Relaxed structures: F-43m InAs(111)A on P63/mmc MoSe2(0001)

4 cells of InAs(111)A on 7 of MoSe2(0001), with [1-10] along [5-4-10]; the film is strained by +1.7% and +1.7% in the plane and −1.1% along its normal. The learned potential PET-MAD placed the film on the substrate, for up to three pairs of terminations. DFT then relaxed up to 6 Å on each side of the interface, with the rest of the substrate held and the rest of the film rigid, and the same atoms of each slab alone.

The interface (28 As, 28 In, 28 Mo and 56 Se atoms), relaxed in r2SCAN+rVV10:
140
Lattice="-1.655 8.5995 0 -6.6199 -5.733 0 0 0 64" pbc="T T F"
Se -6.615 -1.911 7.445
Se -3.305 -1.911 7.445
Se -4.96 0.955 7.445
Se -1.65 0.955 7.445
Se -6.615 3.822 7.445
Se -3.305 3.822 7.445
Se -1.65 6.688 7.445
Mo -6.617 -3.823 9.099
Mo -4.962 -0.956 9.099
Mo -1.652 -0.956 9.099
Mo -6.617 1.91 9.099
Mo -3.307 1.91 9.099
Mo -4.962 4.777 9.099
Mo -1.652 4.777 9.099
Se -6.617 -1.912 10.748
Se -3.307 -1.912 10.748
Se -4.962 0.954 10.748
Se -1.653 0.954 10.748
Se -6.617 3.821 10.748
Se -3.308 3.821 10.748
Se -1.653 6.687 10.748
Se -6.62 -3.822 14.033
Se -4.965 -0.955 14.033
Se -1.655 -0.956 14.033
Se -6.62 1.911 14.033
Se -3.31 1.911 14.033
Se -4.965 4.777 14.033
Se -1.655 4.777 14.033
Mo -6.62 -1.911 15.692
Mo -3.31 -1.911 15.692
Mo -4.965 0.956 15.692
Mo -1.655 0.955 15.692
Mo -6.62 3.822 15.692
Mo -3.31 3.822 15.692
Mo -1.655 6.689 15.692
Se -6.62 -3.822 17.352
Se -4.965 -0.955 17.352
Se -1.655 -0.956 17.352
Se -6.62 1.911 17.352
Se -3.31 1.911 17.352
Se -4.965 4.777 17.352
Se -1.655 4.777 17.352
Se -6.62 -1.911 20.596
Se -3.31 -1.911 20.596
Se -4.965 0.956 20.596
Se -1.655 0.955 20.596
Se -6.62 3.822 20.596
Se -3.31 3.822 20.596
Se -1.655 6.689 20.596
Mo -6.62 -3.822 22.255
Mo -4.965 -0.955 22.255
Mo -1.655 -0.956 22.255
Mo -6.62 1.911 22.255
Mo -3.31 1.911 22.255
Mo -4.965 4.777 22.255
Mo -1.655 4.777 22.255
Se -6.62 -1.911 23.915
Se -3.31 -1.911 23.915
Se -4.965 0.956 23.915
Se -1.655 0.955 23.915
Se -6.62 3.822 23.915
Se -3.31 3.822 23.915
Se -1.655 6.689 23.915
Se -1.677 -0.98 27.145
Se -6.647 1.892 27.144
Se -3.332 1.891 27.128
Se -4.995 4.757 27.148
Se -1.674 4.763 27.143
Se -6.642 -3.835 27.151
Se -4.984 -0.979 27.153
Mo -6.648 -1.923 28.81
Mo -3.325 -1.933 28.809
Mo -4.985 0.94 28.793
Mo -1.682 0.934 28.793
Mo -6.648 3.795 28.807
Mo -3.33 3.799 28.789
Mo -1.679 6.668 28.808
Se -3.331 1.894 30.435
Se -6.656 -3.834 30.46
Se -4.975 -0.968 30.461
Se -1.673 -0.968 30.468
Se -6.638 1.883 30.465
Se -4.989 4.74 30.457
Se -1.692 4.76 30.465
In -4.346 -0.771 33.711
In -0.762 2.299 33.723
In -5.234 3.864 33.727
As -7.685 2.92 33.849
As -6.95 -0.848 33.857
As -3.447 1.803 33.913
As -3.987 6.17 33.853
In -6.774 -1.071 36.521
In -7.591 3.208 36.516
In -4.273 6.108 36.519
In -3.455 1.797 36.593
As -5.109 -2.988 37.392
As -1.792 -0.116 37.411
As -5.942 1.308 37.411
As -2.63 4.195 37.408
In -5.101 -2.963 40.044
In -1.791 -0.096 40.044
In -5.929 1.337 40.044
In -2.619 4.204 40.044
As -4.273 -0.574 40.88
As -0.963 2.292 40.88
As -5.101 3.726 40.88
As -1.791 6.592 40.88
In -4.274 -0.574 43.521
In -0.964 2.293 43.521
In -5.101 3.726 43.521
In -1.791 6.592 43.521
As -6.756 -1.052 44.357
As -3.446 1.815 44.357
As -7.583 3.248 44.357
As -4.273 6.114 44.357
In -6.756 -1.052 46.998
In -3.446 1.815 46.998
In -7.584 3.248 46.998
In -4.274 6.115 46.998
As -5.101 -2.963 47.834
As -1.791 -0.096 47.834
As -5.928 1.337 47.834
As -2.618 4.203 47.834
In -5.101 -2.963 50.475
In -1.791 -0.096 50.475
In -5.929 1.337 50.475
In -2.619 4.204 50.475
As -4.272 -0.558 51.274
As -5.091 3.705 51.257
As -1.772 6.602 51.282
As -0.958 2.291 51.394
In -4.321 -0.523 53.908
In -5.107 3.617 53.882
In -1.682 6.602 53.912
In -0.939 2.295 54.153
As -4.248 6.1 54.256
As -6.7 -0.949 55.016
As -3.501 1.776 55.022
As -7.483 3.147 55.022
In -5.875 1.362 56.575

The strained slab of F-43m InAs(111)A alone (28 As and 28 In atoms), relaxed in r2SCAN+rVV10:
56
Lattice="-1.655 8.5995 0 -6.6199 -5.733 0 0 0 35.84" pbc="T T F"
In -4.352 -0.788 6.537
In -0.779 2.287 6.533
In -5.258 3.838 6.534
As -6.955 -0.865 6.584
As -3.46 1.788 6.628
As -7.707 2.907 6.581
As -4.011 6.141 6.586
In -6.786 -1.078 9.257
In -3.467 1.781 9.318
In -7.612 3.193 9.253
In -4.285 6.081 9.258
As -5.126 -3.004 10.133
As -1.813 -0.137 10.147
As -5.955 1.298 10.147
As -2.639 4.174 10.146
In -5.131 -2.996 12.78
In -1.821 -0.129 12.78
In -5.958 1.304 12.78
In -2.648 4.17 12.78
As -4.303 -0.607 13.617
As -0.993 2.259 13.617
As -5.13 3.692 13.617
As -1.82 6.559 13.617
In -4.303 -0.607 16.258
In -0.994 2.259 16.258
In -5.131 3.693 16.258
In -1.821 6.559 16.258
As -6.785 -1.085 17.094
As -3.475 1.781 17.094
As -7.613 3.215 17.094
As -4.303 6.081 17.094
In -6.786 -1.085 19.735
In -3.476 1.782 19.735
In -7.613 3.215 19.735
In -4.303 6.081 19.735
As -5.13 -2.996 20.571
As -1.82 -0.13 20.571
As -5.958 1.304 20.571
As -2.648 4.17 20.571
In -5.131 -2.996 23.212
In -1.821 -0.129 23.212
In -5.958 1.304 23.212
In -2.648 4.17 23.212
As -4.301 -0.592 24.01
As -5.121 3.672 23.993
As -1.802 6.569 24.019
As -0.988 2.258 24.131
In -4.351 -0.556 26.644
In -5.137 3.584 26.618
In -1.711 6.569 26.649
In -0.969 2.262 26.89
As -4.278 6.067 26.992
As -6.73 -0.982 27.752
As -3.53 1.742 27.759
As -7.512 3.114 27.759
In -5.905 1.329 29.312

The interface (28 As, 28 In, 28 Mo and 56 Se atoms), relaxed in r2SCAN+rVV10:
140
Lattice="-1.655 8.5995 0 -6.6199 -5.733 0 0 0 64" pbc="T T F"
Se -6.615 -1.911 7.672
Se -3.305 -1.911 7.672
Se -4.96 0.955 7.672
Se -1.65 0.955 7.672
Se -6.615 3.822 7.672
Se -3.305 3.822 7.672
Se -1.65 6.688 7.672
Mo -6.617 -3.823 9.327
Mo -4.962 -0.956 9.327
Mo -1.652 -0.956 9.327
Mo -6.617 1.91 9.327
Mo -3.307 1.91 9.327
Mo -4.962 4.777 9.327
Mo -1.652 4.777 9.327
Se -6.617 -1.912 10.976
Se -3.307 -1.912 10.976
Se -4.962 0.954 10.976
Se -1.653 0.954 10.976
Se -6.617 3.821 10.976
Se -3.308 3.821 10.976
Se -1.653 6.687 10.976
Se -6.62 -3.822 14.261
Se -4.965 -0.955 14.261
Se -1.655 -0.956 14.261
Se -6.62 1.911 14.261
Se -3.31 1.911 14.261
Se -4.965 4.777 14.261
Se -1.655 4.777 14.261
Mo -6.62 -1.911 15.92
Mo -3.31 -1.911 15.92
Mo -4.965 0.956 15.92
Mo -1.655 0.955 15.92
Mo -6.62 3.822 15.92
Mo -3.31 3.822 15.92
Mo -1.655 6.689 15.92
Se -6.62 -3.822 17.579
Se -4.965 -0.955 17.579
Se -1.655 -0.956 17.579
Se -6.62 1.911 17.579
Se -3.31 1.911 17.579
Se -4.965 4.777 17.579
Se -1.655 4.777 17.579
Se -6.62 -1.911 20.823
Se -3.31 -1.911 20.823
Se -4.965 0.956 20.823
Se -1.655 0.955 20.823
Se -6.62 3.822 20.823
Se -3.31 3.822 20.823
Se -1.655 6.689 20.823
Mo -6.62 -3.822 22.483
Mo -4.965 -0.955 22.483
Mo -1.655 -0.956 22.483
Mo -6.62 1.911 22.483
Mo -3.31 1.911 22.483
Mo -4.965 4.777 22.483
Mo -1.655 4.777 22.483
Se -6.62 -1.911 24.142
Se -3.31 -1.911 24.142
Se -4.965 0.956 24.142
Se -1.655 0.955 24.142
Se -6.62 3.822 24.142
Se -3.31 3.822 24.142
Se -1.655 6.689 24.142
Se -3.32 5.711 27.336
Se -4.984 -2.882 27.366
Se -6.617 -0.022 27.366
Se -3.326 -0.008 27.369
Se -4.984 2.834 27.367
Se -1.663 2.835 27.368
Se -1.657 8.581 27.371
Mo -6.629 -3.845 29.032
Mo -4.967 -0.98 29.029
Mo -1.669 -0.971 29.005
Mo -6.636 1.877 29.033
Mo -3.325 1.901 29.031
Mo -4.987 4.746 28.999
Mo -1.654 4.751 29.003
Se -3.321 5.71 30.569
Se -4.969 -2.892 30.687
Se -6.624 -0.032 30.698
Se -3.319 -0.013 30.697
Se -4.985 2.844 30.697
Se -1.665 2.854 30.687
Se -1.673 8.573 30.688
As -3.2 5.874 33.112
In -3.927 -3.308 34.346
In -1.694 3.94 34.35
In -0.796 -0.503 34.539
As -6.534 -3.741 35.018
In -4.904 1.002 35.23
As -3.264 -0.951 35.474
As -7.403 0.486 35.47
As -4.058 3.409 35.478
In -6.568 -3.809 37.862
In -3.265 -0.935 38.113
In -7.386 0.493 38.111
In -4.089 3.346 38.113
As -5.74 -1.42 38.888
As -2.43 1.446 38.888
As -6.568 2.88 38.888
As -3.258 5.746 38.888
In -5.741 -1.42 41.529
In -2.431 1.446 41.529
In -6.568 2.88 41.529
In -3.258 5.746 41.529
As -4.085 -3.331 42.365
As -0.775 -0.465 42.365
As -4.913 0.969 42.365
As -1.603 3.835 42.365
In -4.086 -3.331 45.006
In -0.776 -0.465 45.006
In -4.913 0.969 45.006
In -1.603 3.835 45.006
As -6.568 -3.809 45.842
As -3.258 -0.943 45.842
As -7.395 0.491 45.842
As -4.085 3.357 45.842
In -6.568 -3.809 48.483
In -3.258 -0.942 48.483
In -7.396 0.491 48.483
In -4.086 3.357 48.483
As -5.74 -1.42 49.319
As -2.43 1.446 49.319
As -6.568 2.88 49.319
As -3.258 5.746 49.319
In -3.268 5.738 51.945
In -5.744 -1.413 51.959
In -2.457 1.435 51.959
In -6.565 2.856 51.959
As -4.118 -3.346 52.803
As -0.776 -0.451 52.803
As -4.922 0.958 52.768
As -1.597 3.809 52.802
In -4.922 0.96 55.403
In -1.94 4.201 55.39
In -5.24 5.354 55.385
In -2.606 7.639 55.386
As -3.307 -0.909 56.526
As -7.345 0.487 56.524
As -4.112 3.291 56.529

The strained slab of F-43m InAs(111)A alone (28 As and 28 In atoms), relaxed in r2SCAN+rVV10:
56
Lattice="-1.655 8.5995 0 -6.6199 -5.733 0 0 0 38.4" pbc="T T F"
As -5.753 -1.437 7.213
In -4.27 -3.128 8.861
In -5.017 0.68 8.859
In -1.343 3.884 8.862
As -4.098 3.341 9.439
In -0.775 -0.449 9.893
As -6.565 -3.781 10.075
As -3.269 -0.952 10.053
As -7.401 0.48 10.054
In -4.097 3.354 12.305
In -6.584 -3.825 12.682
In -3.259 -0.946 12.667
In -7.415 0.494 12.668
As -5.752 -1.424 13.425
As -2.442 1.442 13.425
As -6.58 2.875 13.425
As -3.27 5.742 13.425
In -5.753 -1.424 16.066
In -2.443 1.442 16.066
In -6.58 2.876 16.066
In -3.27 5.742 16.066
As -4.097 -3.335 16.902
As -0.787 -0.469 16.902
As -4.925 0.964 16.902
As -1.615 3.831 16.902
In -4.098 -3.335 19.543
In -0.788 -0.469 19.543
In -4.925 0.965 19.543
In -1.615 3.831 19.543
As -6.58 -3.813 20.379
As -3.27 -0.947 20.379
As -7.407 0.487 20.379
As -4.097 3.353 20.379
In -6.58 -3.813 23.02
In -3.27 -0.946 23.02
In -7.408 0.487 23.02
In -4.098 3.353 23.02
As -5.752 -1.424 23.856
As -2.442 1.442 23.856
As -6.58 2.875 23.856
As -3.27 5.742 23.856
In -5.756 -1.417 26.496
In -2.469 1.431 26.497
In -6.577 2.852 26.496
In -3.28 5.734 26.482
As -4.13 -3.35 27.34
As -0.788 -0.455 27.34
As -4.934 0.954 27.305
As -1.609 3.805 27.339
In -4.934 0.956 29.94
In -1.952 4.197 29.927
In -5.252 5.35 29.922
In -2.618 7.635 29.923
As -3.319 -0.913 31.063
As -7.357 0.483 31.061
As -4.124 3.287 31.067
